Relaxed structures: R-3m LiCoO2(10-14) on Fd-3m Ge(100)

2 cells of LiCoO2(10-14) on 2 of Ge(100), with [20-2-1] along [001]; the film is strained by +0.9% and +0.3% in the plane and −0.2% along its normal. The learned potential PET-MAD placed the film on the substrate, for up to three pairs of terminations. DFT then relaxed up to 6 Å on each side of the interface, with the rest of the substrate held and the rest of the film rigid, and the same atoms of each slab alone.

The interface (18 Co, 32 Ge, 4 H, 18 Li and 36 O atoms), relaxed in r2SCAN+rVV10:
108
Lattice="4.0008 4.0008 0 -4.0008 4.0008 0 0 0 53.76" pbc="T T F"
H -1.188 2.007 6.773
H 1.194 2.016 6.768
H -1.188 6.008 6.773
H 1.194 6.016 6.768
Ge 0.005 2.009 7.712
Ge 0.005 6.01 7.712
Ge 0.003 0.008 9.09
Ge 0.003 4.009 9.09
Ge -1.997 4.005 10.499
Ge 2.004 4.005 10.499
Ge -2 2.005 11.92
Ge 2.001 2.005 11.92
Ge 0 2 13.336
Ge 0 6.001 13.336
Ge 0 0 14.751
Ge 0 4.001 14.751
Ge -2 4.001 16.166
Ge 2 4.001 16.166
Ge -2 2 17.58
Ge 2 2 17.58
Ge 0 2 18.994
Ge 0 6.001 18.994
Ge 0 0 20.409
Ge 0 4.001 20.409
Ge -2 4.001 21.823
Ge 2 4.001 21.823
Ge -2 2 23.238
Ge 2 2 23.238
Ge 0.007 1.987 24.6
Ge -0.013 5.993 24.706
Ge -0.01 0.065 26.079
Ge -0.013 3.91 26.067
Ge -2.008 3.972 27.517
Ge 1.978 3.985 27.512
Ge -1.351 5.983 28.699
Ge 1.109 5.977 28.72
O 1.075 5.966 30.63
Co -0.951 6.054 30.94
Co 1.14 4.044 31.036
O 3.009 3.968 30.982
Li -0.856 2.001 31.095
Li -2.948 4.072 31.081
O -0.803 4.137 31.113
O 1.193 2.163 31.187
O 1.051 4.026 32.903
Li 3.16 4.049 33.002
Co -0.844 4.098 33.02
O -0.906 6.006 33.002
Co 1.165 2.101 33.052
O -0.764 2.175 33.11
O -2.754 4.184 33.113
Li 1.11 6.088 33.121
O 1.079 2.022 34.966
Co -0.833 2.104 35.022
O -0.916 4.016 34.95
Co -2.832 4.106 35.025
Li -0.841 6.101 35.017
Li 1.16 4.091 35.064
O 3.252 4.192 35.097
O 1.255 6.189 35.1
O -0.905 2.034 36.932
O -2.906 4.034 36.932
Li 1.182 2.117 37.004
Li -0.819 4.117 37.004
Co 3.181 4.117 37.005
Co 1.181 6.117 37.005
O 1.268 4.2 37.078
O -0.733 6.2 37.078
O 3.108 4.046 38.916
O 1.107 6.047 38.916
Li -0.806 2.129 38.987
Li -2.807 4.129 38.987
Co 1.193 4.129 38.988
Co -0.807 6.13 38.988
O 1.28 2.212 39.061
O -0.72 4.212 39.061
O 1.12 4.059 40.899
O -0.881 6.059 40.899
Co 1.206 2.141 40.972
O -0.708 2.224 41.044
Co -0.795 4.141 40.972
Li 3.207 4.142 40.971
O -2.708 4.224 41.044
Li 1.207 6.142 40.971
O 1.132 2.071 42.883
O -0.869 4.071 42.883
Co -0.782 2.154 42.955
Co -2.783 4.154 42.955
Li 1.219 4.154 42.954
O 3.305 4.237 43.028
Li -0.781 6.154 42.954
O 1.305 6.237 43.028
O -0.853 2.081 44.862
O -2.854 4.081 44.862
Li 1.205 2.139 44.978
Li -0.795 4.14 44.978
Co 3.241 4.175 44.951
Co 1.24 6.176 44.951
O 1.338 4.272 45.051
O -0.663 6.273 45.051
O 3.165 4.099 46.867
Co 1.232 4.169 46.875
O 1.165 6.1 46.867
Co -0.769 6.169 46.875
Li -0.704 2.226 46.975
O 1.358 2.293 46.974
Li -2.704 4.226 46.975
O -0.642 4.293 46.974

The strained slab of R-3m LiCoO2(10-14) alone (18 Co, 18 Li and 36 O atoms), relaxed in r2SCAN+rVV10:
72
Lattice="4.0008 4.0008 0 -4.0008 4.0008 0 0 0 30.24" pbc="T T F"
O 3.036 3.961 7.141
O 1.035 5.961 7.141
Li -0.903 2.023 7.162
Li -2.904 4.024 7.162
Co 1.167 4.092 7.242
Co -0.834 6.093 7.242
O 1.235 2.16 7.26
O -0.766 4.16 7.26
O 1.058 3.983 9.074
Li 3.181 4.107 9.135
O -0.942 5.984 9.074
Li 1.181 6.107 9.135
Co 1.155 2.08 9.163
O -0.755 2.171 9.25
Co -0.846 4.08 9.163
O -2.755 4.171 9.25
O 1.086 2.012 11.083
O -0.914 4.012 11.083
Co -0.829 2.097 11.153
Co -2.83 4.097 11.153
Li 1.169 4.094 11.173
O 3.256 4.181 11.225
Li -0.832 6.094 11.173
O 1.256 6.182 11.225
O -0.902 2.027 13.062
Li 1.186 2.11 13.134
O -2.902 4.027 13.062
Li -0.815 4.11 13.134
Co 3.185 4.11 13.135
Co 1.185 6.11 13.135
O 1.272 4.193 13.208
O -0.729 6.193 13.208
O 3.111 4.04 15.046
O 1.111 6.04 15.046
Li -0.802 2.122 15.118
Li -2.803 4.122 15.118
Co 1.197 4.122 15.118
Co -0.803 6.123 15.118
O 1.284 2.205 15.191
O -0.716 4.205 15.191
O 1.123 4.052 17.029
O -0.877 6.052 17.029
Co 1.209 2.134 17.102
Co -0.791 4.135 17.102
Li 3.211 4.135 17.101
Li 1.21 6.135 17.101
O -0.704 2.217 17.175
O -2.704 4.217 17.175
O 1.136 2.064 19.013
O -0.865 4.064 19.013
Co -0.779 2.147 19.085
Co -2.779 4.147 19.085
Li 1.223 4.147 19.084
Li -0.778 6.147 19.084
O 3.309 4.23 19.158
O 1.309 6.23 19.158
O -0.85 2.074 20.993
O -2.85 4.074 20.993
Li 1.209 2.132 21.108
Li -0.792 4.133 21.108
Co 3.244 4.168 21.081
Co 1.244 6.168 21.081
O 1.341 4.266 21.181
O -0.659 6.266 21.181
O 3.169 4.093 22.997
Co 1.236 4.162 23.005
O 1.169 6.093 22.997
Co -0.765 6.162 23.005
Li -0.7 2.219 23.105
O 1.362 2.286 23.104
Li -2.7 4.219 23.105
O -0.638 4.286 23.104
